Relaxed structures from a DFT study of the reaction O-HfCl3* + iPrOH → O-HfCl2(OiPr)* + HCl (co-reactant's ligand exchange; following O-H* + HfCl4 → O-HfCl3* + HCl; the grafted Hf is bonded to one O and one OH of the surface) on α-cristobalite SiO2(101) with 4.9 single silanols per nm²

They can include metastable forms and reference structures, such as a clean host or a free molecule. Learned potentials proposed many of the starting structures, and made any amorphous part.

A slab (C3Cl2H22HfO65Si32), relaxed in r2SCAN+rVV10 with the first 40 atoms held:
125
Lattice="12.8567 0 0 -2.0524 12.6918 0 0 0 27.5" pbc="T T F"
H 7.08 2.814 6
H 3.353 5.987 6
H -0.375 9.16 6
H 8.755 12.333 6
H 1.73 0.184 6.474
H 10.859 3.357 6.474
H 7.132 6.53 6.474
H 3.405 9.703 6.474
O 5.86 1.102 7.332
O 2.133 4.275 7.332
O 11.262 7.448 7.332
O 7.535 10.621 7.332
Si 6.589 2.542 7.355
Si 2.862 5.715 7.355
Si -0.866 8.888 7.355
Si 8.264 12.061 7.355
Si 2.254 0.294 7.843
O 9.266 0.518 7.774
Si 11.383 3.467 7.843
O 5.539 3.691 7.774
Si 7.656 6.64 7.843
O 1.812 6.864 7.774
Si 3.929 9.813 7.843
O 10.942 10.037 7.774
O 0 2.816 7.898
O 9.129 5.989 7.898
O 5.402 9.162 7.898
O 1.675 12.335 7.898
Si 5.232 0.017 8.345
O 2.383 1.84 8.29
Si 1.505 3.19 8.345
O 11.512 5.013 8.29
Si 10.634 6.363 8.345
O 7.785 8.186 8.29
Si 6.907 9.536 8.345
O 4.058 11.358 8.29
O 7.806 2.577 8.414
O 4.078 5.75 8.414
O 0.351 8.923 8.414
O 9.48 12.096 8.414
Si 1.646 8.062 8.844
Si 9.105 1.718 8.857
O 10.408 2.673 8.865
Si 5.377 4.895 8.855
O 6.682 5.847 8.864
O 2.952 9.016 8.866
Si 10.783 11.238 8.851
O -0.775 12.198 8.862
O 5.237 0.666 9.826
O 1.529 3.836 9.819
O 10.641 7 9.827
O 6.957 10.167 9.829
O 1.409 7.447 10.317
O 10.62 10.66 10.349
O 8.919 1.147 10.361
O 5.178 4.354 10.366
O 0.063 2.168 11.222
O 5.519 8.475 11.22
O 1.748 11.685 11.231
Si 4.58 0.411 11.276
Si 0.852 3.582 11.254
O 9.239 5.325 11.278
Si 10.001 6.756 11.286
Si 6.312 9.887 11.275
O -0.165 4.785 11.596
O 8.981 7.955 11.641
O 5.273 11.085 11.606
O 3.583 1.613 11.671
Si 1.928 7.647 11.832
Si 9.403 1.34 11.899
Si 5.666 4.545 11.9
Si -1.75 10.879 11.88
O 3.402 7.008 12.001
O 10.878 0.736 12.136
O 7.135 3.923 12.106
O -0.286 10.253 12.142
O 2.079 9.214 12.176
O -1.63 12.45 12.238
O 9.492 2.898 12.302
O 5.775 6.1 12.337
Si 4.913 7.465 12.33
Si 1.276 10.604 12.349
O 5.77 0.392 12.381
Si 12.427 1.122 12.365
O 2.01 3.592 12.379
Si 8.676 4.289 12.399
O 11.182 6.79 12.388
O 7.448 9.903 12.419
Si 5.038 12.231 12.714
O 8.363 0.516 12.841
Si 3.341 2.772 12.786
O 4.62 3.757 12.848
Si -0.376 5.904 12.752
O 0.913 6.882 12.831
Si 8.806 9.089 12.795
O 10.04 10.13 12.827
O 5.054 8.302 13.721
O -0.203 1.802 13.829
O 1.661 11.21 13.79
O 8.823 4.963 13.87
O 4.677 11.44 14.136
H 0.696 1.757 14.183
O 2.975 2.152 14.238
H 9.717 5.043 14.226
O -0.717 5.189 14.17
H 5.071 10.554 14.218
H -0.36 4.307 14.325
O 8.718 8.438 14.269
H 8.276 7.59 14.364
H 4.559 8.07 14.513
H 3.704 1.883 14.821
H -0.975 12.012 14.988
Hf 2.646 11.513 15.426
H -0.918 10.32 15.509
Cl 5.497 1.058 15.781
C -1.117 11.341 15.839
H 10.696 11.401 16.153
Cl 3.641 9.542 16.336
O 1.154 11.62 16.549
H 1.755 1.169 16.623
C -0.195 11.74 16.976
C 1.622 0.47 17.452
H 0.607 0.578 17.837
H -0.32 11.046 17.815
H 2.326 0.733 18.242

A slab (C3Cl2H22HfO65Si32), relaxed in r2SCAN+rVV10 with the first 40 atoms held:
125
Lattice="12.8567 0 0 -2.0524 12.6918 0 0 0 27.5" pbc="T T F"
H 7.08 2.814 6
H 3.353 5.987 6
H -0.375 9.16 6
H 8.755 12.333 6
H 1.73 0.184 6.474
H 10.859 3.357 6.474
H 7.132 6.53 6.474
H 3.405 9.703 6.474
O 5.86 1.102 7.332
O 2.133 4.275 7.332
O 11.262 7.448 7.332
O 7.535 10.621 7.332
Si 6.589 2.542 7.355
Si 2.862 5.715 7.355
Si -0.866 8.888 7.355
Si 8.264 12.061 7.355
Si 2.254 0.295 7.843
O 9.267 0.518 7.773
Si 11.383 3.467 7.843
O 5.539 3.691 7.773
Si 7.656 6.64 7.843
O 1.812 6.864 7.773
Si 3.929 9.813 7.843
O 10.941 10.037 7.773
O 0 2.816 7.898
O 9.129 5.989 7.898
O 5.402 9.162 7.898
O 1.675 12.335 7.898
Si 5.232 0.017 8.345
O 2.383 1.84 8.29
Si 1.505 3.19 8.345
O 11.512 5.013 8.29
Si 10.634 6.363 8.345
O 7.785 8.186 8.29
Si 6.907 9.536 8.345
O 4.058 11.358 8.29
O 7.806 2.577 8.414
O 4.078 5.75 8.414
O 0.351 8.923 8.414
O 9.481 12.096 8.414
Si 1.645 8.063 8.844
Si 9.105 1.719 8.856
O 10.408 2.673 8.865
Si 5.378 4.896 8.857
O 6.684 5.846 8.862
O 2.951 9.016 8.867
Si 10.781 11.238 8.851
O -0.774 12.195 8.862
O 5.235 0.646 9.837
O 1.532 3.826 9.824
O 10.647 7 9.826
O 6.974 10.167 9.825
O 1.403 7.454 10.319
O 10.598 10.661 10.346
O 8.912 1.151 10.361
O 5.184 4.375 10.375
O 0.075 2.147 11.225
O 5.512 8.457 11.17
O 1.717 11.684 11.25
Si 4.572 0.398 11.286
Si 0.86 3.564 11.263
O 9.245 5.303 11.254
Si 9.998 6.739 11.277
Si 6.306 9.867 11.255
O -0.163 4.765 11.601
O 8.967 7.929 11.631
O 5.269 11.073 11.569
O 3.602 1.62 11.68
Si 1.911 7.649 11.838
Si 9.395 1.335 11.898
Si 5.66 4.575 11.914
Si 11.072 10.863 11.882
O 3.388 7.024 12.011
O 10.873 0.738 12.127
O 7.129 3.954 12.129
O -0.321 10.224 12.124
O 2.057 9.216 12.197
O 9.47 2.889 12.32
Si 4.899 7.495 12.327
O -1.65 12.428 12.258
O 5.758 0.348 12.397
Si 12.423 1.111 12.371
O 2.012 3.578 12.393
Si 8.678 4.295 12.398
O 5.762 6.129 12.36
O 11.172 6.768 12.387
O 7.423 9.874 12.418
Si 1.229 10.595 12.353
Si 5.043 12.203 12.691
O 8.358 0.494 12.832
Si 3.353 2.772 12.802
Si -0.383 5.886 12.751
O 0.899 6.874 12.831
Si 8.781 9.055 12.792
O 10.006 10.107 12.821
O 4.616 3.777 12.854
O 5.041 8.361 13.694
O -0.218 1.805 13.828
O 1.575 11.197 13.811
O 8.86 4.997 13.854
H 5.138 10.477 14.129
O 4.714 11.354 14.097
H 0.656 1.703 14.227
H 9.759 5.039 14.207
O -0.721 5.17 14.172
O 3.01 2.146 14.253
H -0.377 4.282 14.317
H 8.393 7.462 14.307
O 8.673 8.381 14.252
H 4.329 8.503 14.343
H 3.729 1.804 14.807
H 3.051 6.888 15.198
Hf 2.744 11.266 15.343
H 1.569 7.708 15.725
O 3.514 9.513 15.692
Cl 5.494 0.825 15.852
C 2.54 7.338 16.055
H 5.308 7.581 16.276
C 3.367 8.452 16.666
H 2.374 6.549 16.791
C 4.743 7.998 17.112
Cl 1.176 11.113 17.079
H 5.309 8.83 17.531
H 2.824 8.876 17.517
H 4.649 7.227 17.879
